Relaxed structures from a DFT study of gaseous Ru(dmpd); name: (2,4-dimethylpentadienyl)ruthenium

They can include metastable forms and fragments. An ion may have rearranged or come apart. Learned potentials proposed many of the starting structures.

The neutral form of Ru(dmpd) (7 C, 11 H and 1 Ru atoms, doublet), relaxed in ωB97X-D3(BJ):
19
pbc="F F F"
Ru 0.617 -1.388 0.146
C -0.463 -0.679 1.89
C -1.071 -0.291 0.654
C -2.476 -0.771 0.34
C -0.395 0.403 -0.434
C 1.003 0.608 -0.584
C 1.553 1.055 -1.918
C 1.868 0.209 0.506
H -1.089 -1.308 2.534
H 0.198 -0.013 2.449
H -2.734 -1.648 0.951
H -3.207 0.023 0.572
H -2.595 -1.037 -0.722
H -0.999 0.553 -1.336
H 2.5 0.539 -2.138
H 1.767 2.137 -1.905
H 0.85 0.856 -2.742
H 1.74 0.64 1.505
H 2.931 0.112 0.233

The cation of Ru(dmpd) (7 C, 11 H and 1 Ru atoms, charge +1, singlet), relaxed in ωB97X-D3(BJ):
19
pbc="F F F"
Ru 0.229 -1.32 -0.549
C 0.406 0.249 -1.882
C 0.943 0.645 -0.613
C 2.402 0.993 -0.463
C 0.168 0.461 0.581
C -1.08 -0.242 0.676
C -1.517 -0.726 2.035
C -1.739 -0.693 -0.515
H 1.154 0.099 -2.673
H -0.545 0.625 -2.262
H 3.012 0.466 -1.211
H 2.525 2.073 -0.649
H 2.787 0.773 0.543
H 0.699 0.621 1.524
H -1.978 -1.723 1.969
H -2.29 -0.039 2.419
H -0.692 -0.753 2.76
H -2.009 -0.017 -1.329
H -2.476 -1.494 -0.36

The anion of Ru(dmpd) (7 C, 11 H and 1 Ru atoms, charge -1, triplet), relaxed in ωB97X-D3(BJ):
19
pbc="F F F"
Ru 0.047 0.587 1.486
C -1.093 1.72 0.09
C 0.061 1.148 -0.583
C 1.031 2.064 -1.309
C 0.384 -0.25 -0.537
C -0.163 -1.227 0.362
C 0.597 -2.532 0.521
C -1.349 -0.988 1.168
H -1.138 2.82 0.05
H -2.087 1.269 -0.028
H 1.065 3.05 -0.817
H 0.725 2.233 -2.36
H 2.056 1.654 -1.318
H 1.327 -0.534 -1.027
H 1.672 -2.411 0.301
H 0.503 -2.905 1.554
H 0.2 -3.32 -0.149
H -2.262 -0.585 0.711
H -1.574 -1.793 1.886
